Relaxed structures from a DFT study of the reaction Si-O + HF → Si-F + H-O of one molecule with one Si-O bond in amorphous Zn2SiO4

They can include metastable forms, forms that only their symmetry keeps from distorting, and reference structures, such as a clean host or a free molecule. Many lattices were held, and may come from another functional. Learned potentials proposed many of the starting structures, and made any amorphous part.

A cell of the film with the gas or its products, at a minimum along the reaction's path (1 F, 1 H, 64 O, 16 Si and 32 Zn atoms), relaxed in r2SCAN+rVV10:
114
Lattice="10.7586 0.0829 0.1027 0.0851 10.853 0.1202 0.1073 0.1251 11.2043" pbc="T T T"
O 0.256 7.716 0.199
O 8.803 3.252 0.342
Zn 0.794 4.33 0.523
O 5.298 7.714 0.548
Zn 3.363 7.183 0.663
Zn 5.323 1.058 0.912
Zn 2.426 1.874 0.946
Zn 7.081 6.949 0.986
O 7.313 0.589 1.169
O 4.349 4.825 1.225
Si 8.31 10.071 1.241
O 1.986 5.863 1.385
Si 3.015 9.783 1.548
O 1.833 0.105 1.566
Si 9.161 3.32 1.904
O 7.484 8.837 1.916
O 4.507 10.337 1.893
Zn 6.02 4.055 2.083
Zn 0.705 7.376 2.114
O 2.252 3.371 2.204
O 10.336 4.402 2.176
Si 3.042 4.833 2.201
Zn 5.566 8.807 2.225
F 9.31 6.737 2.335
O 9.527 10.213 2.3
O 5.171 2.327 2.43
O 2.62 8.423 2.409
O 6.567 5.874 2.522
Zn 0.255 0.226 2.606
O 9.884 1.981 2.701
O 7.745 3.285 2.729
Zn 7.926 1.3 2.977
H 8.739 6.795 3.21
Zn 0.618 3.166 3.334
O 3.31 5.382 3.677
O 10.748 8.275 3.842
Zn 8.861 8.943 3.766
Si 5.023 1.721 3.907
O 5.286 7.804 3.87
O 3.603 0.991 3.987
Si 6.402 6.616 3.959
O 6.347 0.674 4.097
O 7.948 7.228 4.236
Zn 3.319 7.8 4.19
O 1.129 0.394 4.373
Si 2.632 0.166 5.014
O 8.593 10.501 5.003
O 5.207 2.764 5.114
O 0.622 3.808 5.094
Zn 2.126 5.088 5.236
O 6.195 5.65 5.228
O 1.849 7.039 5.225
Si 0.417 7.804 5.269
O 3.276 9.501 5.251
Si 7.084 0.147 5.533
Zn 10.334 0.188 5.667
O 8.731 4.061 5.69
Zn 8.372 6.02 5.848
Zn 6.905 3.378 5.891
O 10.147 6.84 6.071
O 0.342 9.185 6.144
Si 10.182 3.518 6.263
O 6.222 9.985 6.449
O 2.853 0.858 6.468
O 7.282 1.424 6.532
O 10.068 1.905 6.46
Zn 3.919 2.53 6.636
O 3.225 4.303 6.592
Zn 4.747 5.537 6.561
Zn 4.461 9.12 6.776
O 4.014 7.253 7.263
O 5.94 4.227 7.439
O 10.554 4.241 7.685
O 7.971 5.958 7.773
Zn 10.699 6.165 7.807
Zn 8.789 1.539 7.928
Zn 5.829 0.35 8.051
Zn 10.848 9.148 8.148
O 1.82 5.98 8.238
Zn 2.231 4.096 8.314
O 9.26 10.251 8.295
Zn 2.835 0.386 8.443
O 4.65 1.886 8.396
Si 2.85 7.204 8.446
Si 7.046 4.771 8.471
O 1.78 2.259 8.568
O 1.953 8.569 8.575
O 4.433 9.961 8.6
O 7.98 3.504 8.863
O 10.054 7.571 9.053
Zn 7.703 7.224 9.204
O 7.295 0.686 9.353
O 7.026 8.972 9.363
O 9.945 1.961 9.471
Si 8.184 10.109 9.498
Zn 9.724 3.956 9.639
Si 0.758 1.692 9.691
O 6.437 5.614 9.729
O 3.646 3.919 9.78
O 3.701 6.996 9.848
O 1.257 10.961 9.757
Si 4.496 2.538 9.894
Zn 4.953 8.802 10.062
O 10.72 5.452 10.425
Zn 1.395 9.19 10.422
Zn 7.705 2.268 10.539
Zn 4.718 5.355 10.475
Si 10.143 6.978 10.588
O 5.856 2.791 10.778
O 3.803 1.389 10.851
O 8.945 9.941 10.938
O 8.584 6.902 10.979
O 1.003 2.553 11.083
O 3.139 9.277 11.246

A cell of the film after the reaction (1 F, 1 H, 64 O, 16 Si and 32 Zn atoms), relaxed in r2SCAN+rVV10:
114
Lattice="10.7586 0.0829 0.1027 0.0851 10.853 0.1202 0.1073 0.1251 11.2043" pbc="T T T"
O 0.327 7.794 0.178
Zn 0.936 4.433 0.397
O 5.338 7.782 0.523
Zn 3.41 7.311 0.565
Zn 2.385 1.947 0.92
Zn 5.339 1.214 1.021
Zn 7.109 7.041 1.038
O 4.433 4.866 1.224
O 7.351 0.695 1.328
O 2.106 5.983 1.294
Si 8.366 10.194 1.321
O 1.796 0.178 1.461
Si 3.02 9.89 1.494
Si 9.269 3.449 1.659
O 7.513 8.918 1.889
O 4.51 10.426 1.856
O 10.331 4.666 1.964
O 2.244 3.511 2.103
Zn 6.019 4.172 2.121
Si 3.1 4.93 2.149
Zn 0.873 7.503 2.062
Zn 5.592 8.926 2.224
O 7.798 3.527 2.292
O 9.623 10.21 2.323
O 2.61 8.548 2.377
Zn 0.221 0.42 2.521
O 10.028 2.223 2.531
O 6.614 5.998 2.57
O 5.315 2.336 2.694
Zn 7.574 1.636 3.053
Zn 0.576 3.437 3.209
O 3.334 5.454 3.636
O 10.655 8.041 3.738
Zn 8.86 8.928 3.707
O 5.202 7.872 3.792
O 3.397 0.97 3.906
Si 6.394 6.77 3.983
Si 4.871 1.595 4.081
Zn 3.286 7.812 4.142
O 1.013 0.269 4.296
O 6.051 0.429 4.29
H 7.983 3.472 4.32
O 7.808 7.494 4.377
O 7.673 2.633 4.685
O 8.559 10.516 4.943
Si 2.5 0.086 4.959
O 0.796 3.764 5.043
Zn 2.23 5.134 5.235
O 6.183 5.783 5.243
O 1.818 7.045 5.174
Si 0.36 7.753 5.193
O 3.274 9.479 5.231
O 4.827 2.509 5.394
Zn 10.209 0.221 5.53
F 9.106 4.373 5.694
Si 7.102 10.712 5.661
Zn 8.194 6.455 5.948
O 0.262 9.163 6.031
O 10.121 6.828 6.081
Zn 6.536 2.953 6.185
Si 10.414 3.547 6.266
O 6.486 9.392 6.288
O 10.012 1.992 6.365
O 2.578 0.716 6.46
Zn 4.765 5.526 6.519
Zn 4.668 9.027 6.576
O 7.094 1.019 6.74
O 3.221 4.385 6.664
Zn 3.453 2.446 6.865
O 4.011 7.282 7.18
O 6.013 4.298 7.438
O 10.702 4.298 7.662
O 8.099 5.998 7.809
Zn 10.678 6.23 7.819
Zn 8.822 1.497 7.876
Zn 10.829 9.149 8.035
Zn 5.825 0.477 8.188
O 1.798 6.176 8.271
Zn 2.846 10.698 8.331
O 1.925 2.469 8.386
Zn 2.318 4.347 8.438
Si 2.906 7.333 8.39
O 9.303 10.297 8.352
O 4.71 2.025 8.454
Si 7.148 4.801 8.45
O 2.015 8.736 8.508
O 4.611 9.928 8.47
O 8.06 3.498 8.761
O 10.04 7.665 9.082
O 10.139 1.979 9.244
Zn 7.796 7.25 9.294
O 1.367 0.228 9.535
O 7.336 0.738 9.47
Si 0.947 1.81 9.489
Zn 9.859 3.937 9.53
O 7.134 9.001 9.48
Si 8.252 10.181 9.583
O 6.56 5.635 9.73
O 3.795 7.103 9.766
Si 4.53 2.639 9.948
O 3.697 4.045 9.861
Zn 5.099 8.842 10.008
O 10.794 5.533 10.328
Zn 1.352 9.357 10.442
Zn 7.71 2.375 10.511
Zn 4.833 5.464 10.489
Si 10.208 7.032 10.598
O 5.903 2.912 10.833
O 3.875 1.513 10.944
O 1.142 2.693 10.881
O 9.029 10.091 11.015
O 8.692 6.93 11.122
O 3.152 9.36 11.193
O 9.143 3.337 11.3

A cell of the film with the gas or its products, at a minimum along the reaction's path (1 F, 1 H, 64 O, 16 Si and 32 Zn atoms), relaxed in r2SCAN+rVV10:
114
Lattice="11.0656 0.1353 -0.1049 0.1391 10.9908 -0.0523 -0.1065 -0.0518 11.2857" pbc="T T T"
Zn 9.038 8.001 -0.032
Si 0.799 6.071 0.089
O 9.986 10.245 0.125
O 6.506 1.753 0.332
O 2.415 6.338 0.321
O 4.586 7.865 0.377
O 7.646 6.616 0.452
O 10.977 7.524 0.457
Zn 0.813 9.41 0.559
O 0.148 4.69 0.702
O 3.534 1.343 1.124
Zn 6.492 8.083 1.139
O 8.146 3.488 1.273
Zn 2.016 2.544 1.467
O 8.204 8.993 1.515
Si 9.292 10.189 1.639
Zn 7.452 5.185 1.73
Zn 3.642 8.136 2.074
O 1.951 9.023 2.116
O 8.544 0.575 2.218
Zn 7.144 1.928 2.316
O 2.958 4.226 2.385
H 9.275 6.523 2.445
Zn 10.722 4.577 2.547
O 10.62 9.8 2.496
O 4.949 10.424 2.474
Si 3.985 0.838 2.605
Zn 0.447 7.834 2.71
O 0.614 2.726 2.77
O 6.064 5.142 2.936
O 0.905 5.971 2.944
O 9.081 5.762 3.031
O 5.711 8.123 2.961
O 5.083 1.932 3.169
Zn 4.703 3.903 3.162
Si 2.399 5.431 3.361
O 3.388 6.727 3.406
Zn 1.133 10.48 3.433
O 2.692 0.679 3.557
F 9.751 7.871 3.626
Si 5.696 9.591 3.7
Zn 8.743 0.552 4.222
O 10.681 0.976 4.248
O 7.603 2.212 4.203
Zn 6.281 6.545 4.16
O 7.063 10.263 4.175
Si 0.311 2.287 4.333
O 10.448 3.728 4.647
Si 9.025 6.6 4.641
O 2.251 4.855 4.87
O 7.764 7.597 4.924
Zn 5.857 2.029 5.048
O 4.701 9.392 5.001
Zn 3.855 7.584 5.118
Zn 8.587 3.45 5.242
O 4.809 3.687 5.261
O 1.642 9.875 5.269
O 8.228 5.299 5.394
O 1.491 2.238 5.453
O 10.409 6.667 5.508
Zn 2.485 0.56 5.599
Zn 0.498 5.029 5.622
O 5.205 6.324 5.777
Zn 7.642 9.28 5.819
Zn 2.854 3.39 6.142
O 8.822 10.934 6.16
O 2.34 7.443 6.303
Si 5.07 4.849 6.409
O 6.149 0.845 6.503
Si 1.868 8.975 6.592
O 8.398 2.437 6.949
Zn 4.983 10.286 6.876
O 3.604 1.452 6.959
Si 7.658 0.966 7.074
Zn 7.844 5.537 7.315
Zn 10.35 7.446 7.27
O 6.264 4.416 7.412
O 3.746 4.724 7.388
O 3.089 9.721 7.384
O 1.058 4.951 7.489
O 0.511 8.849 7.49
O 6.442 9.174 7.472
Zn 10.154 10.3 7.507
O 8.909 8.666 7.645
Zn 2.592 6.238 7.848
O 9.642 5.769 8.061
Si 10.992 5.028 8.546
Si 7.493 8.453 8.483
O 7.727 0.586 8.618
Si 3.426 1.32 8.577
Zn 9.373 2.276 8.601
O 7.124 6.868 8.591
O 1.828 1.247 8.825
O 10.483 0.555 9.009
O 10.69 3.57 9.12
Zn 5.136 4.026 9.055
Zn 3.121 9.413 9.333
O 4.164 0.039 9.352
O 4.071 2.53 9.45
O 3.125 7.45 9.353
O 0.58 5.894 9.764
Si 0.842 0.617 9.946
O 7.776 9.008 9.989
O 6.904 3.925 10.113
Zn 8.741 10.907 10.073
Zn 6.654 5.896 10.182
O 4.674 5.531 10.318
O 1.576 10.141 10.327
O 8.842 2.112 10.54
Si 3.668 6.726 10.726
Zn 4.701 1.253 10.896
Si 7.494 2.823 11.132
Zn 10.465 3.126 11.061
O 0.745 1.597 11.256

A cell of the film with the gas or its products, at a minimum along the reaction's path (1 F, 1 H, 64 O, 16 Si and 32 Zn atoms), relaxed in r2SCAN+rVV10:
114
Lattice="11.0656 0.1353 -0.1049 0.1391 10.9908 -0.0523 -0.1065 -0.0518 11.2857" pbc="T T T"
Zn 9.044 7.881 -0.064
O 10.992 7.589 0.024
O 2.428 6.446 0.184
O 4.518 7.917 0.315
O 9.883 10.277 0.301
O 0.274 4.795 0.416
O 7.606 6.581 0.394
Zn 0.685 9.327 0.473
Zn 6.435 8.224 0.83
O 3.801 1.418 1.109
O 7.511 3.276 1.275
Zn 2.209 2.584 1.446
O 8.182 8.842 1.5
Zn 7.531 5.159 1.731
Si 9.202 10.05 1.806
Zn 3.498 8.251 1.95
O 1.746 9.036 2.145
H 9.344 6.482 2.244
O 3.136 4.275 2.263
Zn 10.904 4.688 2.254
O 8.431 0.426 2.417
O 9.264 5.556 2.518
O 5.017 10.404 2.467
Si 4.093 0.828 2.603
Zn 7.227 1.938 2.586
O 1.095 6.079 2.616
O 0.768 2.909 2.728
O 5.689 8.135 2.809
O 10.334 9.526 2.877
O 6.24 4.872 3.056
Zn 0.35 7.788 3.098
Zn 4.758 3.764 3.185
Si 2.51 5.494 3.168
O 5.195 1.839 3.302
O 3.523 6.784 3.306
O 2.723 0.677 3.44
Zn 1.049 10.468 3.398
Zn 5.746 6.487 3.738
Si 5.695 9.508 3.689
F 7.949 7.349 3.852
O 10.792 1.076 4.039
Si 0.403 2.404 4.258
O 7.082 10.057 4.255
Zn 8.909 0.543 4.37
O 7.684 2.164 4.452
O 10.489 6.95 4.578
O 10.5 3.748 4.684
O 2.228 4.984 4.676
Si 8.936 6.805 5
O 4.669 9.35 4.981
Zn 3.71 7.634 5.155
Zn 5.875 2.06 5.269
Zn 8.68 3.506 5.35
O 4.753 3.679 5.285
Zn 0.411 5.299 5.293
O 1.553 9.931 5.271
O 1.607 2.284 5.363
Zn 2.518 0.566 5.48
O 8.369 5.394 5.531
O 5.172 6.368 5.632
Zn 7.619 9.392 5.943
Zn 2.597 3.687 6.132
O 2.109 7.462 6.205
O 8.683 7.825 6.232
O 8.954 10.906 6.248
Si 5.032 4.914 6.338
O 6.3 0.818 6.648
Si 1.693 9.011 6.599
O 3.757 1.121 6.864
Zn 4.973 10.231 6.903
O 8.491 2.466 7.078
O 1.002 4.95 7.122
Si 7.821 0.969 7.157
O 3.696 4.834 7.329
O 6.228 4.532 7.358
Zn 7.79 5.672 7.43
O 2.988 9.594 7.393
O 0.333 8.896 7.511
O 6.534 9.207 7.573
Zn 10.062 7.661 7.66
Zn 2.49 6.333 7.794
O 9.69 5.802 8.015
Zn 9.999 10.317 8.04
Si 0.014 4.882 8.409
Si 3.558 1.177 8.477
O 8.09 0.472 8.676
Zn 9.504 2.215 8.721
O 1.979 1.181 8.795
O 7.031 6.902 8.759
O 10.892 3.567 8.911
Si 7.273 8.514 8.851
O 8.946 8.724 8.904
Zn 5.074 4.029 8.968
O 10.661 0.655 9.205
O 3.244 7.445 9.232
O 4.401 10.892 9.233
O 4.239 2.395 9.297
Zn 3.131 9.378 9.336
O 0.841 5.885 9.441
Si 1.041 0.654 10.01
O 6.804 3.779 10.021
Zn 6.623 5.711 10.239
O 4.642 5.476 10.319
O 6.891 9.137 10.314
O 1.706 10.166 10.455
Zn 8.116 10.781 10.461
O 9.009 2.451 10.633
Si 3.704 6.744 10.635
Zn 4.825 1.113 10.803
Zn 10.736 3.205 10.877
Si 7.464 2.7 11.03
O 6.714 1.231 11.073
Si 0.765 6.108 11.079
O 1.03 1.724 11.253

A cell of the film after the reaction (1 F, 1 H, 64 O, 16 Si and 32 Zn atoms), relaxed in r2SCAN+rVV10:
114
Lattice="11.0656 0.1353 -0.1049 0.1391 10.9908 -0.0523 -0.1065 -0.0518 11.2857" pbc="T T T"
O 11.014 7.485 0.107
O 2.486 6.483 0.179
O 4.541 7.976 0.255
O 9.922 10.349 0.33
O 0.464 4.699 0.382
Zn 0.641 9.295 0.42
O 7.404 6.506 0.53
Zn 9.178 7.249 0.725
Zn 6.478 8.308 0.743
O 3.841 1.396 1.091
O 7.447 3.277 1.32
Zn 2.273 2.577 1.385
O 8.247 8.775 1.534
Si 9.238 10.023 1.796
Zn 7.487 5.119 1.865
Zn 3.545 8.242 1.917
O 9.408 5.684 2.122
O 1.782 9.025 2.082
Zn 10.99 4.611 2.171
O 3.211 4.269 2.271
O 8.408 0.356 2.445
O 5.095 10.435 2.465
Si 4.116 0.826 2.595
Zn 7.217 1.861 2.57
O 1.136 6.034 2.605
O 0.842 2.855 2.686
O 5.685 8.141 2.782
O 10.386 9.494 2.855
H 9.573 6.135 2.978
Zn 0.411 7.767 2.98
Zn 4.822 3.785 3.213
Si 2.553 5.475 3.171
O 5.192 1.857 3.307
O 6.359 4.837 3.323
O 3.547 6.777 3.306
Zn 1.08 10.458 3.347
O 2.749 0.648 3.433
Zn 5.713 6.508 3.739
Si 5.72 9.502 3.684
F 7.891 7.231 3.913
O 10.781 1.06 3.983
Si 0.394 2.384 4.204
O 7.114 10 4.283
Zn 8.907 0.531 4.378
O 7.688 2.155 4.436
O 10.372 6.787 4.382
O 10.464 3.756 4.532
O 2.238 4.962 4.672
O 4.665 9.369 4.956
Si 8.917 6.817 5.088
Zn 3.709 7.667 5.165
O 1.519 9.94 5.249
Zn 5.875 2.077 5.254
Zn 8.669 3.522 5.314
O 4.738 3.682 5.33
Zn 0.411 5.269 5.257
O 1.553 2.28 5.355
Zn 2.493 0.562 5.471
O 8.415 5.407 5.673
O 5.141 6.384 5.656
Zn 7.617 9.423 6.011
Zn 2.648 3.631 6.083
O 2.073 7.466 6.161
O 8.818 7.928 6.222
O 8.934 10.976 6.28
Si 5.003 4.937 6.373
O 6.275 0.836 6.634
Si 1.678 9.016 6.572
O 3.724 1.172 6.847
Zn 4.961 10.254 6.893
O 8.451 2.546 7.058
O 0.913 5.003 7.096
Si 7.782 1.048 7.168
O 3.643 4.828 7.331
O 2.993 9.596 7.338
O 6.185 4.58 7.418
O 0.346 8.913 7.519
Zn 7.792 5.63 7.552
O 6.477 9.19 7.569
Zn 2.449 6.335 7.764
Zn 10.036 7.719 7.811
Zn 10.025 10.401 7.935
O 9.664 5.865 8.161
Si -0.009 4.911 8.423
Si 3.527 1.194 8.462
O 8.015 0.64 8.709
O 1.943 1.15 8.753
Zn 9.426 2.263 8.753
O 7.106 6.96 8.828
O 8.893 8.949 8.783
O 10.865 3.578 8.882
Si 7.27 8.589 8.876
Zn 5.035 4.026 9.005
O 10.614 0.685 9.205
O 3.244 7.456 9.184
O 4.383 10.898 9.189
O 4.197 2.393 9.317
Zn 3.119 9.383 9.289
O 0.889 5.879 9.44
Si 1.015 0.627 9.978
O 6.787 3.774 10.045
Zn 6.631 5.719 10.239
O 4.65 5.507 10.288
O 6.832 9.245 10.301
O 1.659 10.123 10.39
Zn 8.21 10.753 10.432
Si 3.736 6.79 10.591
O 9.011 2.526 10.692
Zn 4.881 1.053 10.764
Zn 10.783 3.16 10.836
O 6.747 1.219 11.119
Si 7.451 2.708 11.068
Si 0.847 6.068 11.082
O 1.064 1.685 11.227

A cell of the film after the gas was taken out (64 O, 16 Si and 32 Zn atoms), relaxed in r2SCAN+rVV10:
112
Lattice="11.0656 0.1353 -0.1049 0.1391 10.9908 -0.0523 -0.1065 -0.0518 11.2857" pbc="T T T"
O 0.809 1.802 0.022
Zn 9.034 7.894 -0.041
Si 0.853 6.08 0.076
O 2.437 6.402 0.353
O 4.548 7.913 0.442
O 10.121 10.257 0.383
O 7.641 6.614 0.532
O 10.982 7.497 0.45
Zn 0.853 9.393 0.519
O 6.449 2.081 0.626
O 0.387 4.648 0.691
O 8.672 3.619 0.882
O 3.466 1.487 1.25
Zn 6.429 8.009 1.225
O 8.005 9.133 1.254
Zn 1.973 2.78 1.453
Si 9.199 10.095 1.749
Zn 7.803 5.122 1.796
Zn 3.504 8.231 2.105
O 1.743 9.068 2.209
O 8.557 0.563 2.264
O 3.053 4.334 2.434
Zn 6.957 1.652 2.473
Zn 10.79 4.686 2.481
O 4.732 10.402 2.51
Si 3.856 0.871 2.705
Zn 0.22 7.776 2.71
O 6.223 5.021 2.812
O 0.738 2.955 2.941
O 0.972 6.063 2.913
O 10.173 9.449 2.918
O 9.253 5.635 3.041
O 5.569 8.146 2.981
Zn 4.789 3.874 3.154
O 5.045 1.855 3.304
Si 2.436 5.518 3.391
O 3.405 6.823 3.478
Zn 1.056 10.395 3.548
O 2.599 0.688 3.673
Si 5.539 9.601 3.728
Zn 6.174 6.521 3.959
Zn 8.98 0.788 4.148
O 6.936 10.279 4.055
O 10.881 1.057 4.168
O 7.608 2.262 4.225
O 7.904 7.537 4.259
Si 0.469 2.388 4.456
Si 8.944 6.333 4.481
O 2.2 4.964 4.899
O 10.528 3.679 4.959
O 10.349 6.864 5.148
O 4.639 9.413 5.097
Zn 5.859 2.05 5.189
Zn 3.808 7.601 5.249
Zn 8.629 3.436 5.328
O 4.807 3.705 5.262
Zn 7.987 9.191 5.262
O 1.579 9.893 5.395
O 8.199 5.294 5.501
O 1.636 2.252 5.599
Zn 0.434 5.218 5.623
Zn 2.548 0.522 5.716
O 5.27 6.341 5.699
O 9.009 10.87 5.833
Zn 2.666 3.642 6.306
Si 5.103 4.878 6.373
O 2.244 7.452 6.392
O 6.322 0.734 6.482
Si 1.76 8.983 6.72
Si 7.869 0.779 6.891
O 8.505 2.293 6.956
Zn 10.102 7.544 7
Zn 5.066 10.277 6.956
O 3.815 1.138 7.097
O 8.37 8.431 7.052
O 6.282 4.403 7.377
O 3.785 4.831 7.389
Zn 7.831 5.562 7.427
O 1.08 4.877 7.487
O 0.308 8.812 7.497
O 2.926 9.707 7.565
Zn 10.14 10.373 7.572
O 9.72 5.865 7.89
Zn 2.566 6.289 7.946
O 6.026 9.177 8.146
O 8.354 11.051 8.232
Si 7.399 8.417 8.416
Si 10.98 5.077 8.533
Zn 9.448 2.218 8.622
Si 3.549 1.269 8.699
O 7.101 6.819 8.7
O 1.945 1.392 8.943
Zn 5.18 4.091 9.039
O 10.623 0.612 9.091
O 10.485 3.71 9.213
O 3.145 7.467 9.408
O 4.237 2.537 9.455
Zn 3.278 9.425 9.458
O 4.177 0.08 9.662
O 0.614 5.926 9.74
O 8.366 8.874 9.69
Si 0.948 0.728 10.044
O 6.932 3.923 10.08
Zn 8.926 10.788 10.121
Zn 6.646 5.87 10.304
O 8.543 1.793 10.358
O 4.672 5.533 10.382
O 1.686 10.256 10.439
Si 3.692 6.75 10.773
Zn 4.684 1.432 11.084
Si 7.535 2.832 11.105
Zn 10.3 3.178 11.162

A cell of the film after the reaction (1 F, 1 H, 64 O, 16 Si and 32 Zn atoms), relaxed in r2SCAN+rVV10:
114
Lattice="10.7586 0.0829 0.1027 0.0851 10.853 0.1202 0.1073 0.1251 11.2043" pbc="T T T"
O 8.81 3.293 0.277
O 0.279 7.695 0.267
Zn 0.737 4.267 0.519
O 5.385 7.846 0.481
Zn 2.429 1.898 0.724
Zn 3.5 7.267 0.715
Zn 5.381 1.203 0.86
Zn 7.082 6.984 0.989
O 7.349 0.532 1.137
O 4.413 4.805 1.151
Si 8.456 10.09 1.222
O 1.89 0.22 1.521
O 2.165 6.027 1.524
Si 3.068 9.896 1.534
Si 9.127 3.397 1.847
O 4.57 10.478 1.764
O 2.089 3.463 1.885
O 7.714 8.787 1.907
O 10.198 4.6 2.138
Si 3.09 4.774 2.09
Zn 5.759 9.049 2.068
Zn 6.039 4.152 2.234
Zn 0.946 7.496 2.151
O 9.618 10.332 2.304
O 5.147 2.381 2.439
O 6.439 6.049 2.524
O 2.668 8.619 2.497
Zn 0.328 0.36 2.574
O 9.945 2.114 2.633
O 7.727 3.257 2.664
Zn 8.004 1.268 2.91
Zn 0.56 3.349 3.257
O 3.383 4.808 3.663
O 10.558 8.019 3.73
O 5.454 8.185 3.691
Zn 8.698 8.718 3.771
Si 5.043 1.695 3.889
O 6.395 0.67 4.035
O 3.65 0.907 3.989
Si 6.252 6.733 4.02
Zn 3.548 8.007 4.232
H 4.286 5.527 4.293
O 1.158 0.299 4.354
F 6.852 5.034 4.644
O 7.651 7.316 4.683
O 4.849 6.252 4.883
O 1.93 6.998 4.868
O 8.597 10.395 4.949
Si 2.642 0.167 5.046
O 5.234 2.696 5.129
O 0.745 3.691 5.07
Si 0.446 7.643 5.115
Zn 2.122 5.084 5.237
O 3.25 9.508 5.417
Si 7.198 10.964 5.588
O 8.887 3.933 5.74
Zn 8.542 5.9 5.708
Zn 10.42 10.892 5.693
Zn 7 3.297 5.827
O 10.364 6.564 5.971
O 0.307 8.991 6.033
Si 10.331 3.389 6.272
O 7.396 1.395 6.444
O 10.236 1.77 6.442
O 6.207 10.043 6.448
O 2.819 0.913 6.474
Zn 3.896 2.555 6.574
O 3.19 4.318 6.628
Zn 4.643 5.603 6.749
Zn 4.497 9.142 6.861
O 6.095 4.444 7.209
O 4.008 7.324 7.406
O 10.713 4.144 7.689
O 8.211 5.981 7.74
Zn 8.867 1.432 7.82
Zn 10.636 6.11 7.831
Zn 5.875 0.413 8
Zn 10.889 9.08 8.071
O 1.798 6.019 8.232
O 9.31 10.193 8.245
O 4.803 2.014 8.276
Zn 2.165 4.096 8.311
Si 7.153 4.858 8.349
Zn 2.823 0.41 8.465
Si 2.817 7.228 8.54
O 1.808 2.224 8.599
O 1.937 8.602 8.633
O 4.459 10.056 8.633
O 7.983 3.546 8.794
O 10.07 7.56 9.107
Zn 7.825 7.236 9.211
O 7.357 0.673 9.298
O 9.904 1.941 9.393
O 7.094 8.96 9.364
Si 8.248 10.098 9.47
Si 0.708 1.653 9.647
Zn 9.744 3.948 9.587
O 6.459 5.703 9.567
O 3.701 3.963 9.693
O 1.205 10.932 9.747
Si 4.554 2.583 9.784
O 3.653 6.994 9.937
Zn 4.992 8.898 10.05
Zn 7.745 2.294 10.426
Zn 4.776 5.392 10.408
O 10.791 5.438 10.411
Zn 1.372 9.201 10.476
Si 10.193 6.953 10.639
O 3.821 1.413 10.675
O 5.894 2.797 10.715
O 9.042 9.953 10.901
O 0.891 2.508 11.035
O 8.648 6.823 11.076
O 3.135 9.305 11.271
